Relaxed structures: amorphous SiO2/HfO2 with an oxide layer of 75% Na and 25% Nb

Each slab has the added oxide between SiO2 below and HfO2 above. Learned potentials melted, quenched and relaxed it. DFT then relaxed only its middle, for up to 12 steps.

A slab (Hf24Na6Nb2O104Si24), relaxed in r2SCAN:
160
Lattice="10.5 0 0 0 10.5 0 0 0 28" pbc="T T F"
O 3.835 1.949 5.067
O 5.42 7.312 5.066
O 4.566 9.791 5.149
O 7.179 9.641 5.227
O 4.214 4.76 5.314
O 2.009 0.063 5.5
O 2.869 7.014 5.605
O 0.617 8.298 5.557
Si 5.799 8.831 5.632
O 9.753 10.49 5.559
Si 3.579 0.453 5.71
O 0.619 5.64 5.693
Si 4.319 6.324 5.809
O 7.817 1.751 5.916
Si 3.627 3.347 5.913
Si 8.202 0.136 6.039
O 2.006 3.444 6.09
Si 0.658 9.84 6.055
O 9.778 3.491 6.201
Si 1.352 7.005 6.153
Si 0.667 4.243 6.523
Si 8.435 2.931 6.901
O 5.976 8.555 7.225
O 3.978 0.544 7.288
O 4.425 3.103 7.308
O 7.401 4.099 7.424
O 4.625 6.351 7.412
O 8.092 10.269 7.634
O 0.725 9.852 7.664
O 1.272 7.04 7.787
Si 4.677 1.736 8.147
O 0.771 4.534 8.121
Si 5.634 7.336 8.238
O 8.822 2.155 8.268
O 6.238 1.427 8.471
Si 7.788 0.97 8.682
O 6.863 6.361 8.688
Si 6.96 4.702 8.889
Si 1.17 5.924 8.937
Si 1.107 9.871 9.233
Na 8.149 8.502 9.268
O 4.982 8.016 9.535
O 4.189 2.124 9.65
O 5.649 4.111 9.552
O 2.558 5.465 9.584
O 2.473 8.947 9.595
O 10.3 8.94 9.72
O 1.02 0.815 9.768
Na 0.469 2.81 9.853
O 8.211 4.346 9.869
O 8.162 0.33 10.121
O 0.179 6.47 10.117
Si 3.719 8.424 10.524
Si 4.98 3.115 10.841
Si 10.392 7.888 10.936
Si 2.928 5.482 11.174
Si 8.137 3.72 11.379
O 3.416 7.036 11.385
O 3.984 4.304 11.467
O 4.276 9.618 11.472
Si 8.748 0.679 11.642
O 8.941 2.287 11.555
O 8.916 7.865 11.631
O 6.586 3.369 11.728
O 1.518 5.092 11.934
O 1.045 8.48 11.905
O 4.684 1.818 11.982
O 2.22 0.543 12.073
O 9.194 4.718 12.122
O 10.1 0.064 12.306
Si 3.83 0.465 12.332
O 7.602 0.001 12.59
Si 1.127 9.973 12.621
Si 0.143 5.051 12.827
O 6.3 7.945 13.189
Nb 7.882 8.629 13.178
Na 6.244 1.844 13.748
O 10.47 6.435 13.661
O 4.035 0.224 13.933
O 0.369 3.964 13.987
O 1.484 9.71 14.144
Na 5.041 8.592 15.041
O 8.328 8.633 14.953
O 8.259 1.626 15.078
O 0.845 1.414 15.326
Na 10.097 10.025 15.278
Hf 9.927 2.734 15.364
Nb 2.633 0.559 15.46
O 8.748 4.548 15.506
Hf 10.415 5.743 15.551
O 3.337 2.115 15.832
O 0.674 4.079 16.548
Na 2.934 4.706 16.476
O 3.794 9.854 16.58
O 3.985 6.924 16.682
O 9.151 6.7 16.838
O 1.191 6.812 16.771
O 6.491 10.059 16.831
O 1.336 9.867 16.863
Hf 7.62 1.329 16.991
O 6.56 3.193 16.951
O 6.669 6.648 17.009
Hf 7.773 4.944 17.277
Hf 2.669 8.274 17.311
Hf 7.9 8.446 17.328
O 9.024 10.327 17.312
O 9.255 2.514 17.378
O 4.181 4.75 18.288
Hf 5.131 6.562 18.378
Hf 5.142 10.174 18.438
O 4.191 1.414 18.493
Hf 5.228 3.103 18.538
Hf 0.267 3.361 18.486
Hf 0.023 6.63 18.533
Hf 0.169 10.083 18.468
O 9.317 4.895 18.598
O 9.374 8.342 18.717
O 4.06 8.407 18.777
O 6.731 1.344 18.907
O 0.962 1.445 18.89
O 6.631 8.456 18.901
O 6.6 4.913 18.984
O 1.35 5 19.006
O 1.376 8.348 18.961
O 0.179 3.159 20.607
O 5.425 3.175 20.606
O 0.183 6.662 20.609
O 5.428 6.664 20.606
O 0.176 10.167 20.602
O 5.426 10.162 20.599
O 2.703 3.168 20.806
O 7.953 3.168 20.801
O 2.706 6.666 20.802
O 7.958 6.662 20.796
O 2.703 10.167 20.794
O 7.95 10.164 20.805
Hf 1.588 1.416 21.088
Hf 6.841 1.416 21.088
Hf 1.59 4.917 21.093
Hf 6.837 4.917 21.091
Hf 1.59 8.417 21.086
Hf 6.839 8.411 21.087
Hf 4.174 3.168 22.192
Hf 9.424 3.163 22.189
Hf 4.176 6.667 22.191
Hf 9.423 6.662 22.189
Hf 4.174 10.166 22.182
Hf 9.426 10.163 22.187
O 0.217 1.411 22.561
O 3.027 1.415 22.613
O 5.466 1.418 22.554
O 8.277 1.417 22.615
O 0.217 4.912 22.563
O 3.026 4.92 22.623
O 5.468 4.919 22.566
O 8.276 4.917 22.617
O 0.218 8.418 22.555
O 3.027 8.42 22.613
O 5.468 8.417 22.558
O 8.277 8.409 22.615

A slab (Hf24Na6Nb2O104Si24), relaxed in r2SCAN:
160
Lattice="10.5 0 0 0 10.5 0 0 0 28" pbc="T T F"
O 3.696 0.195 5.009
O 1.957 2.213 5.047
O 0.95 10.071 5.096
O 6.264 9.827 5.21
O 7.103 7.134 5.383
O 8.821 9.131 5.392
Si 2.177 0.62 5.47
O 6.562 4.452 5.477
O 9.173 5.46 5.473
O 1.336 4.87 5.563
O 0.394 7.495 5.724
O 3.919 3.954 5.822
Si 7.304 8.705 5.838
Si 5.102 0.3 5.866
Si 2.313 3.588 5.913
Si 7.601 5.665 5.92
Si 10.387 9.056 5.88
O 5.554 1.892 5.986
Si 0.138 5.901 6.074
Si 5.445 3.518 6.28
O 2.238 0.575 7.078
O 10.259 9.547 7.423
O 4.855 10.169 7.35
O 2.057 3.175 7.461
O 7.612 5.646 7.542
O 6.982 8.707 7.451
O 0.058 5.784 7.688
O 5.776 3.847 7.87
Si 1.889 1.726 8.145
Si 5.565 8.991 8.216
O 4.657 7.613 8.255
O 0.335 1.472 8.542
Si 6.919 4.729 8.674
Si 10.296 10.442 8.752
O 7.94 3.466 9.044
O 2.086 7.052 8.986
Si 0.813 6.164 9.138
O 8.754 0.559 9.161
O 2.916 1.418 9.326
O 3.82 5.064 9.545
Si 4.598 6.505 9.464
Na 8.033 8.007 9.49
O 6.179 5.862 9.587
Si 8.03 1.967 9.743
O 5.875 9.489 9.712
O 6.477 1.537 9.915
O 10.002 6.762 10.031
O 0.442 9.668 10.008
O 1.249 4.778 10.115
Si 2.774 4.625 10.701
Si 5.931 0.263 10.755
O 4.3 7.398 10.786
Si 3.084 1.468 10.918
O 8.722 2.318 11.186
O 8.559 4.927 11.196
O 4.451 0.718 11.322
O 2.891 3.057 11.253
Si 9.385 6.301 11.466
O 1.805 0.72 11.636
Na 0.51 2.81 11.581
Si 0.816 9.88 11.595
O 8.196 7.439 11.814
O 6.947 10.366 11.9
O 3.19 5.428 12.072
Si 8.441 3.62 12.181
Si 4.205 6.713 12.244
O 1.498 8.616 12.316
O 9.978 10.224 12.415
O 5.745 6.283 12.521
O 10.409 6.17 12.668
O 6.983 3.606 12.865
Si 7.088 7.042 13.04
O 9.691 3.668 13.194
Nb 8.257 9.716 13.306
O 3.56 7.601 13.427
O 6.656 8.464 13.638
Si 2.022 8.101 13.801
O 7.917 5.967 13.941
O 8.096 0.65 14.266
Hf 10.091 5.295 14.481
Na 5.917 0.531 14.73
Nb 6.633 4.347 14.655
O 1.308 6.88 14.657
O 8.96 8.631 14.676
Na 0.102 0.311 14.851
O 1.94 9.304 14.89
O 5.514 2.808 14.956
Na 3.124 5.384 14.966
O 5.391 5.537 15.037
O 0.958 4.076 15.327
O 8.449 4.1 15.508
O 10.039 6.679 16.483
O 6.683 9.357 16.536
O 3.23 1.439 16.631
O 3.36 7.506 16.552
Hf 1.379 8.071 16.614
O 6.987 6.85 16.711
Hf 8.498 8.33 16.665
O 10.283 9.411 16.694
O 6.838 1.525 16.802
O 10.232 1.797 16.77
O 3.418 4.017 16.85
Hf 4.9 2.737 16.871
Hf 1.631 3.006 16.883
Hf 5.207 7.927 17.027
Hf 8.402 2.813 17.109
O 6.382 4.059 17.271
O 1.748 9.637 18.009
Hf 6.746 0.175 18.248
Hf 10.323 0.294 18.223
O 1.07 4.267 18.205
Na 3.144 5.7 18.239
O 4.869 9.582 18.212
Hf 3.239 0.351 18.34
O 8.695 4.397 18.308
Hf 7.015 5.662 18.317
Hf 10.301 5.741 18.321
O 8.499 9.653 18.315
O 1.305 7.077 18.54
O 1.546 1.623 18.721
O 5.013 1.683 18.71
O 5.254 6.804 18.668
O 8.582 6.98 18.741
O 8.547 1.614 18.781
O 3.288 0.501 20.399
O 6.793 0.501 20.399
O 10.291 0.501 20.4
O 3.295 5.752 20.399
O 6.797 5.751 20.396
O 10.293 5.75 20.398
O 3.296 3.029 20.599
O 6.798 3.03 20.596
O 10.296 3.029 20.598
O 3.295 8.28 20.594
O 6.794 8.279 20.591
O 10.296 8.279 20.594
Hf 1.545 1.917 20.885
Hf 5.048 1.919 20.884
Hf 8.546 1.917 20.885
Hf 1.546 7.168 20.881
Hf 5.045 7.168 20.879
Hf 8.545 7.167 20.878
Hf 3.297 4.503 21.986
Hf 6.798 4.506 21.984
Hf 10.296 4.503 21.985
Hf 3.294 9.755 21.984
Hf 6.794 9.752 21.983
Hf 10.293 9.754 21.984
O 1.542 0.549 22.358
O 5.042 0.55 22.356
O 8.543 0.55 22.36
O 1.545 3.357 22.413
O 5.049 3.359 22.41
O 8.546 3.36 22.41
O 1.546 5.798 22.354
O 5.048 5.8 22.353
O 8.545 5.802 22.357
O 1.544 8.608 22.406
O 5.045 8.607 22.407
O 8.542 8.609 22.403

A slab (Hf24Na6Nb2O104Si24), relaxed in r2SCAN:
160
Lattice="10.5 0 0 0 10.5 0 0 0 29" pbc="T T F"
O 8.274 3.358 5.403
O 6.327 1.685 5.484
O 5.627 4.313 5.718
O 10.084 5.055 5.812
O 4.597 10.316 5.844
O 1.891 0.118 5.943
Si 6.782 3.162 5.975
O 0.167 2.249 6.117
O 9.786 10.264 6.244
Si 9.652 3.538 6.259
O 1.067 7.062 6.265
O 9.02 7.674 6.284
O 7.184 9.766 6.346
Si 5.993 0.391 6.412
O 3.271 8.268 6.484
Si 0.534 0.724 6.646
O 3.303 5.57 6.559
Si 10.114 6.482 6.622
Si 3.222 9.884 6.564
Si 8.67 9.215 6.775
Si 4.653 4.762 6.984
Si 2.508 6.942 6.976
O 6.888 3.154 7.603
O 4.352 3.371 7.82
O 9.363 3.619 7.842
O 5.704 0.952 7.936
O 5.41 5.811 7.95
O 3.261 10.345 8.116
O 9.987 6.098 8.214
O 0.81 0.624 8.276
Si 5.638 2.513 8.409
O 8.748 9.251 8.396
O 2.224 7.022 8.569
Si 9.175 4.836 8.881
O 6.569 7.898 8.894
O 7.698 5.417 9.145
Si 6.348 6.304 9.15
Si 2.168 0.381 9.166
Si 7.638 8.932 9.553
O 5.837 2.784 9.962
Si 1.862 7.797 10.029
O 2.81 1.523 10.057
O 2.062 9.511 10.095
O 6.928 10.293 10.131
O 9.723 4.438 10.319
O 5.613 6.028 10.547
O 0.415 7.63 10.555
O 8.202 8.212 10.906
O 2.966 7.274 11.18
O 1.123 2.937 11.25
Si 2.528 2.224 11.518
Si 5.395 2.837 11.507
Si 6.832 0.145 11.731
O 3.831 3.195 11.674
Si 10.279 3.717 11.652
Na 9.556 6.52 11.656
Na 10.278 9.513 11.77
Na 3.779 9.889 11.815
O 5.721 1.315 12.039
Si 5.886 5.662 12.087
O 8.261 0.539 12.294
O 6.198 4.052 12.259
O 9.153 2.875 12.369
Si 7.652 8.144 12.513
O 6.397 9.229 12.451
O 0.175 4.966 12.595
O 7.101 6.582 12.644
O 2.544 1.126 12.668
Si 3.252 6.935 12.753
O 4.546 5.96 12.908
O 3.614 8.361 13.422
O 8.917 8.358 13.412
O 2.107 6.207 13.623
O 0.011 0.799 13.879
Nb 8.903 1.578 13.863
Si 1.125 4.944 13.921
O 1.728 3.484 14.094
Hf 2.109 1.512 14.709
O 8.66 3.266 14.973
Si 3.756 9.02 14.951
O 2.476 10.01 15.029
O 7.776 0.682 15.072
Na 10.497 9.268 15.107
O 5.148 9.825 15.087
O 0.151 5.359 15.162
Na 6.11 4.143 15.462
O 3.711 2.192 15.668
O 3.757 7.772 15.983
O 0.802 1.463 16.205
Nb 9.253 4.577 16.218
O 7.779 5.67 16.443
Hf 6.508 10.342 16.491
O 6.049 8.518 17.391
O 5.326 0.834 17.635
Hf 4.038 2.349 17.578
O 5.573 3.648 17.607
O 9.488 3.211 17.672
O 10.101 5.559 17.714
O 2.189 3.467 17.783
O 2.02 8.612 17.841
Hf 4.055 7.623 17.936
O 9.381 8.08 17.882
Hf 0.737 2.014 18.029
O 7.97 10.451 17.988
Hf 7.419 7.209 18.13
O 2.654 6.183 18.417
Hf 0.702 7.105 18.445
O 2.675 1.067 18.581
O 5.488 6.299 18.572
O 0.249 0.38 19.096
O 7.789 5.668 19.328
Hf 9.158 9.603 19.261
Hf 6.019 4.439 19.359
Hf 9.383 4.44 19.435
Hf 2.14 9.848 19.401
Na 5.906 10.096 19.427
Hf 2.237 4.533 19.471
O 3.912 8.753 19.66
O 4.078 3.564 19.806
O 7.592 8.379 19.833
O 0.59 3.191 19.87
O 7.615 3.263 19.9
O 0.553 5.757 19.929
O 0.521 8.488 19.93
O 2.301 4.455 21.542
O 5.802 4.46 21.544
O 9.294 4.46 21.544
O 2.301 9.704 21.538
O 5.802 9.708 21.539
O 9.293 9.709 21.539
O 2.304 1.929 21.733
O 5.806 1.931 21.739
O 9.304 1.933 21.737
O 2.304 7.178 21.735
O 5.804 7.181 21.739
O 9.302 7.181 21.737
Hf 0.554 3.044 22.025
Hf 4.054 3.045 22.024
Hf 7.554 3.049 22.028
Hf 0.554 8.293 22.021
Hf 4.055 8.293 22.022
Hf 7.553 8.298 22.025
Hf 2.304 0.457 23.12
Hf 5.805 0.458 23.124
Hf 9.303 0.459 23.123
Hf 2.304 5.708 23.125
Hf 5.805 5.709 23.129
Hf 9.302 5.71 23.128
O 0.555 1.604 23.55
O 0.552 4.414 23.496
O 4.054 4.413 23.498
O 7.551 4.416 23.506
O 0.551 9.663 23.49
O 4.053 9.663 23.493
O 7.552 9.665 23.5
O 4.053 1.604 23.55
O 7.555 1.606 23.551
O 0.554 6.856 23.55
O 4.053 6.856 23.552
O 7.555 6.857 23.553

A slab (Hf24Na6Nb2O104Si24), relaxed in r2SCAN:
160
Lattice="10.5 0 0 0 10.5 0 0 0 29" pbc="T T F"
O 10.432 10.447 5.299
O 2.629 0.649 5.399
O 0.204 5.222 5.397
O 7.85 9.579 5.422
O 2.8 4.302 5.516
O 0.784 2.546 5.577
O 5.471 4.987 5.628
O 8.093 5.905 5.588
O 6.049 7.687 5.781
O 9.876 7.841 5.75
O 5.212 10.276 5.796
Si 1.084 0.961 5.88
Si 1.238 4.073 5.978
Si 9.383 9.387 5.992
O 4.524 2.376 6.112
Si 6.55 6.152 6.095
Si 9.622 6.257 6.097
Si 4.257 4.004 6.211
Si 6.425 9.243 6.18
Si 4.026 0.804 6.268
O 1.032 0.646 7.468
O 1.184 4.244 7.59
O 9.28 9.691 7.597
O 6.723 6.075 7.689
O 9.85 6.064 7.716
O 3.598 0.367 7.801
O 4.113 4.438 7.769
O 6.734 9.429 7.782
Si 8.024 10.09 8.545
Si 2.177 0.593 8.59
O 7.815 1.216 8.636
Si 0.467 5.274 8.61
O 5.628 2.714 8.915
Si 4.724 4.039 9.202
Si 6.71 6.243 9.304
O 1.193 6.389 9.506
O 2.169 1.883 9.563
O 10.157 4.276 9.58
Si 6.914 2.073 9.658
O 1.981 9.874 9.659
O 5.618 5.196 9.84
O 6.31 7.69 9.847
O 8.27 9.349 9.937
O 8.129 5.854 10.006
O 7.804 3.273 10.197
O 3.566 3.872 10.301
Si 8.808 4.457 10.428
O 4.367 9.157 10.365
O 6.537 1.165 10.909
Si 2.58 2.745 10.865
Si 0.954 7.127 10.942
Si 2.863 9.271 10.88
O 10.324 8.277 11.08
Si 5.566 8.367 11.114
O 2.36 7.794 11.274
Si 8.828 8.878 11.403
O 1.266 3.416 11.499
O 9.296 4.349 11.985
O 3.323 1.985 12.079
O 0.712 6.008 12.087
O 6.185 9.538 12.123
Si 7.102 0.408 12.237
O 8.686 10.367 12.152
O 5.264 7.28 12.253
O 8.053 7.803 12.294
O 2.799 9.991 12.33
Si 0.401 4.436 12.36
Si 3.142 0.822 13.216
Na 8.994 6.23 13.429
O 6.98 1.338 13.508
O 0.506 4.165 13.914
Nb 6.347 7.792 13.872
O 1.744 1.006 14.086
Na 9.374 1.717 14.06
O 4.426 0.72 14.155
Na 2.61 8.523 14.328
Na 4.721 3.035 14.557
O 7.189 6.395 14.723
O 7.126 9.263 14.657
O 4.49 5.117 14.915
O 4.748 7.851 14.892
Hf 6.289 0.554 15.415
Hf 0.463 5.206 15.619
O 9.762 6.751 15.589
Si 2.01 1.073 15.741
O 2.144 6.521 15.695
O 8.229 1.074 15.915
O 2.812 2.494 15.856
Nb 4.052 6.356 16.065
Na 9.04 9.424 16.128
O 2.574 10.067 16.062
O 9.159 4.277 16.18
O 5.97 2.179 16.55
O 0.71 1.168 16.719
Hf 8.012 6.083 16.686
O 5.699 10.019 17.071
Hf 8.018 2.636 17.189
O 1.248 4.341 17.206
O 5.837 6.524 17.16
O 7.851 8.002 17.387
O 3.833 5.08 17.63
O 7.157 4.43 17.715
Na 1.397 7.451 17.741
O 3.818 7.919 17.74
Hf 2.986 3.203 17.762
O 3.545 1.264 17.921
Hf 3.225 9.811 18.009
O 9.46 6.215 18.34
Hf 5.859 8.318 18.392
O 9.774 9.686 18.395
O 9.664 2.715 18.472
Hf 0.176 0.958 18.677
Hf 5.505 1.242 18.691
Hf 5.575 5.015 18.73
O 7.388 1.677 18.801
O 4.777 3.155 18.92
Hf 0.1 4.606 18.852
O 1.62 2.737 19.214
Hf 8.847 8.124 19.165
O 1.667 9.975 19.213
O 1.431 6.004 19.322
O 4.737 9.914 19.319
O 7.027 6.582 19.434
O 7.307 9.429 19.379
O 5.448 8.009 20.736
O 5.412 4.907 20.791
O 0.018 8 20.804
O 0.167 0.965 20.861
O 0.212 4.428 20.888
O 5.539 1.106 21.038
O 2.805 4.61 21.04
O 2.727 8.072 20.981
O 2.744 0.954 21.126
Hf 1.904 2.817 21.268
O 7.999 4.31 21.33
Hf 1.698 6.272 21.286
Hf 6.731 9.767 21.274
Hf 1.616 9.768 21.35
Hf 6.94 6.137 21.457
O 7.975 8.162 21.501
O 8.05 0.678 21.926
Hf 6.852 2.615 22.416
Hf 4.214 8.045 22.395
Hf 9.578 4.496 22.514
Hf 4.334 4.746 22.549
Hf 4.266 0.858 22.648
Hf 9.811 1.159 22.647
Hf 9.636 7.837 22.552
O 3.491 2.822 22.718
O 0.575 2.821 22.793
O 5.563 6.574 22.831
O 5.51 9.582 22.843
O 0.384 6.248 22.856
O 3.071 6.363 22.884
O 8.444 6.188 22.974
O 2.96 9.705 22.957
O 10.483 9.733 23
O 6.023 4.101 23.335
O 8.662 2.768 23.356
O 5.792 1.549 23.655

A slab (Hf24Na6Nb2O104Si24), relaxed in r2SCAN:
160
Lattice="10.5 0 0 0 10.5 0 0 0 29" pbc="T T F"
O 8.019 7.15 5.466
O 6.321 9.27 5.572
O 5.318 6.712 5.718
O 8.17 0.663 5.922
O 4.869 4.063 5.859
Si 6.573 7.713 6.044
O 5.598 1.404 6.094
O 0.346 6.641 6.114
O 3.066 2.214 6.272
Si 6.651 0.181 6.359
O 2.818 5.676 6.365
O 0.367 1.914 6.51
Si 4.449 5.534 6.459
Si 9.285 6.987 6.505
Si 4.62 2.615 6.591
O 8.524 3.012 6.691
Si 9.27 1.555 6.787
O 1.88 10.378 6.837
Si 1.857 1.486 7.069
Si 1.638 6.504 7.115
O 9.398 8.479 7.157
O 8.886 5.684 7.387
O 2.342 7.92 7.435
O 6.735 7.722 7.664
Si 8.494 4.187 7.803
O 6.513 10.289 7.957
O 9.37 0.597 8.11
O 4.791 5.529 8.054
Si 1.972 9.331 8.07
O 4.869 2.918 8.193
Si 9.541 9.507 8.413
O 7.057 4.287 8.504
O 1.124 5.967 8.582
O 2.27 1.735 8.657
O 9.59 3.572 8.832
Si 5.484 4.293 8.848
Si 6.81 8.898 8.774
O 0.569 9.319 8.906
O 3.149 9.835 9.062
O 8.331 9.028 9.414
Si 3.167 0.853 9.788
O 5.838 8.59 10.019
Si 1.109 5.927 10.171
O 4.586 1.215 10.313
Si 9.769 3.716 10.437
O 5.331 4.251 10.422
O 2.339 4.942 10.634
O 10.225 5.27 10.683
O 0.372 2.655 10.855
O 1.196 7.375 10.953
O 3.712 7.271 11.133
O 2.198 0.896 11.166
Si 5.221 7.813 11.271
O 8.521 3.5 11.433
O 6.146 6.481 11.541
Si 5.635 4.947 11.809
Si 1.325 1.975 11.948
Si 2.375 7.432 12.08
Si 2.692 4.702 12.2
Na 5.351 0.733 12.271
Na 8.363 7.171 12.359
O 4.245 4.82 12.623
O 5.246 8.738 12.594
O 2.094 3.282 12.684
O 6.637 4.3 12.853
O 2.071 6.033 12.943
Si 8.226 3.89 13.01
O 0.494 1.291 13.145
O 2.669 8.675 13.062
O 9.075 5.186 13.514
Si 4.148 8.75 13.86
O 8.34 2.728 14.085
O 7.369 7.376 14.398
Na 0.691 4.567 14.524
O 4.588 10.223 14.45
Na 5.403 5.764 14.568
Si 0.72 0.885 14.704
O 4.187 7.582 14.928
O 2.3 1.001 15.048
O 0.223 9.849 14.954
Hf 8.45 6.15 15.337
O 10.472 1.925 15.71
O 7.051 4.737 15.758
O 10.147 7.225 15.811
Nb 3.79 0.353 16.116
Hf 8.168 2.982 16.134
Na 6.617 8.751 16.111
O 6.485 1.905 16.207
O 2.041 5.421 16.164
O 9.68 4.568 16.499
O 4.516 5.411 16.568
Nb 10.351 8.915 16.604
O 3.139 9.262 16.596
O 8.673 9.712 16.875
O 3.742 2.094 17.05
Hf 3.361 7.147 17.069
O 7.883 6.714 17.274
O 1.064 10.416 17.424
Hf 3.201 4.114 17.467
O 5.228 10.485 17.478
Hf 0.608 5.607 17.617
O 1.294 7.765 17.585
Hf 0.382 1.777 17.741
O 8.914 1.769 17.739
Hf 6.223 5.363 17.716
O 5.225 7.563 17.743
Hf 5.758 2.107 18.021
O 1.229 3.542 18.034
O 7.231 3.601 17.986
O 4.861 3.876 18.545
O 2.628 5.713 18.555
O 9.881 8.799 18.8
Hf 8.491 10.452 18.838
Hf 8.393 7.274 19.101
O 3.283 8.165 19.128
O 7.103 8.899 19.121
Hf 5.016 9.222 19.059
Hf 1.725 9.375 19.13
O 10.035 6.042 19.323
O 3.223 0.21 19.407
O 6.777 0.985 19.43
O 10.319 0.807 19.508
Na 8.783 3.407 19.46
O 6.847 6.06 19.537
O 1.501 4.625 21.137
O 4.996 4.627 21.14
O 8.506 4.629 21.139
O 1.496 9.876 21.132
O 5.006 9.877 21.133
O 8.501 9.879 21.132
O 1.505 1.905 21.32
O 4.999 1.905 21.325
O 8.502 1.904 21.326
O 1.502 7.151 21.33
O 5.001 7.153 21.327
O 8.499 7.154 21.328
Hf 3.251 0.787 21.611
Hf 6.75 0.788 21.613
Hf 10.252 0.785 21.612
Hf 3.251 6.034 21.622
Hf 6.75 6.037 21.619
Hf 10.25 6.035 21.622
Hf 1.503 3.369 22.718
Hf 5 3.37 22.72
Hf 8.504 3.37 22.718
Hf 1.501 8.62 22.717
Hf 5.002 8.622 22.716
Hf 8.501 8.625 22.717
O 3.251 2.217 23.145
O 6.75 2.223 23.141
O 10.254 2.22 23.139
O 3.246 4.661 23.096
O 6.751 4.663 23.09
O 10.255 4.663 23.096
O 3.253 7.471 23.148
O 6.749 7.474 23.145
O 10.249 7.473 23.145
O 3.248 9.911 23.079
O 6.753 9.917 23.088
O 10.25 9.915 23.087

A slab (Hf24Na6Nb2O104Si24), relaxed in r2SCAN:
160
Lattice="10.5 0 0 0 10.5 0 0 0 29" pbc="T T F"
O 5.676 0.878 5.351
O 5.989 3.707 5.483
O 4.788 8.552 5.567
O 7.83 5.786 5.758
O 5.156 6.067 6.114
Si 5.959 2.256 6.233
O -0.001 6.681 6.206
O 2.629 6.923 6.245
Si 5.198 10.013 6.17
Si 6.423 5.077 6.259
Si 4.192 7.309 6.473
O 2.158 2.069 6.627
O 1.403 4.589 6.622
Si 8.938 6.659 6.613
O 8.448 8.192 6.606
O 8.978 0.225 6.841
O 3.774 10.405 6.839
O 7.445 2.252 6.856
Si 1.363 6.176 6.946
O 10.113 2.678 7.149
O 6.44 9.789 7.191
O 4.737 2.256 7.333
Si 1.163 3.161 7.309
Si 3.377 1.341 7.423
Si 8.029 9.513 7.399
Si 8.837 1.728 7.454
O 6.666 4.734 7.853
O 8.926 6.031 8.124
O 4.245 7.67 8.07
O 1.363 6.406 8.573
O 6.693 7.176 8.694
Si 7.486 5.762 8.807
O 2.813 1.052 8.92
O 1.645 3.34 8.865
O 8.263 9.516 9.009
O 8.643 1.626 9.061
Si 5.213 7.354 9.311
O 0.363 0.697 9.588
Si 1.597 1.845 9.665
Si 9.223 0.272 9.76
O 4.008 6.33 9.941
Si 2.323 6.333 10.004
Na 2.93 9.512 10.131
O 7.567 5.425 10.37
O 5.282 8.524 10.411
O 1.614 7.662 10.702
O 2.091 2.18 11.106
O 2.075 5.174 11.094
O 9.47 7.063 11.163
O 8.954 0.091 11.338
Si 8.111 6.313 11.67
Si 0.387 7.553 11.818
Na 6.958 1.24 12.015
O 7.025 7.495 12.008
Si 5.737 8.441 12.012
O 3.002 10.183 12.127
O 0.198 9.025 12.415
O 5.735 10.008 12.508
Si 1.554 2.263 12.618
O 8.228 2.715 12.722
Si 1.691 5.128 12.73
Si 9.933 10.413 12.684
O 0.417 1.159 12.82
O 0.877 3.715 12.787
O 8.259 5.387 12.93
O 0.763 6.456 12.925
O 4.482 8.082 12.995
Si 4.1 9.738 13.125
O 2.813 2.054 13.578
Si 8.184 3.915 13.722
O 2.829 5.127 13.832
Na 4.619 3.673 13.933
O 9.176 10.37 14.096
O 6.788 3.934 14.615
O 3.971 10.395 14.612
O 9.333 3.95 14.851
Si 3.075 1.254 15.004
Na 10.244 1.967 15.088
O 4.722 5.172 15.681
O 1.717 0.928 15.82
O 1.36 3.621 15.83
O 8.184 8.239 15.772
Nb 9.566 9.41 15.79
O 3.939 2.253 15.886
O 0.729 8.699 15.868
Hf 2.723 5.057 16.019
O 0.947 6.11 16.283
Nb 6.398 4.776 16.352
O 8.103 5.708 16.498
Hf 10.061 4.672 16.571
Na 5.14 0.52 16.986
O 9.321 10.457 17.256
Hf 1.936 2.22 17.473
O 10.249 2.862 17.51
O 3.133 6.582 17.47
Hf 7.619 7.541 17.645
Hf 1.355 7.658 17.588
O 5.952 6.292 17.693
O 6.125 8.866 17.694
O 6.375 3.683 17.808
O 2.79 4.048 17.851
O 2.811 9.045 17.925
O 9.775 7.803 18.002
O 3.481 1.264 18.425
Hf 4.517 7.914 18.436
O 9.754 5.128 18.575
O 0.978 1.074 18.959
Hf 9.754 3.241 19.429
O 1.272 6.594 19.393
Hf 9.731 10.366 19.352
O 8.723 1.489 19.538
Hf 6.217 5.062 19.523
Hf 2.831 5.17 19.532
O 7.749 6.524 19.462
Hf 2.664 10.361 19.517
Na 6.457 1.59 19.843
O 4.502 6.431 19.767
Hf 9.707 6.869 19.836
O 8.499 8.886 19.946
O 1.146 3.818 20.049
O 4.56 3.938 20.035
O 0.921 9.192 19.985
O 4.355 9.228 19.973
O 7.889 3.905 20.071
O 2.792 5.222 21.646
O 6.29 5.225 21.646
O 9.783 5.226 21.646
O 2.791 10.472 21.647
O 6.291 10.476 21.647
O 9.784 10.477 21.648
O 2.796 2.696 21.838
O 6.296 2.699 21.843
O 9.796 2.701 21.844
O 2.797 7.947 21.839
O 6.297 7.95 21.844
O 9.795 7.951 21.844
Hf 1.046 3.813 22.13
Hf 4.546 3.814 22.13
Hf 8.044 3.816 22.133
Hf 1.046 9.063 22.131
Hf 4.547 9.064 22.132
Hf 8.045 9.066 22.135
Hf 2.796 1.227 23.23
Hf 6.296 1.228 23.233
Hf 9.795 1.23 23.233
Hf 2.796 6.476 23.229
Hf 6.296 6.477 23.232
Hf 9.795 6.48 23.232
O 1.043 5.184 23.598
O 4.545 5.183 23.602
O 8.041 5.186 23.605
O 1.043 10.434 23.6
O 4.546 10.434 23.603
O 8.041 10.437 23.608
O 1.048 2.375 23.657
O 4.544 2.376 23.657
O 8.047 2.379 23.659
O 1.048 7.625 23.656
O 4.545 7.625 23.658
O 8.047 7.628 23.659
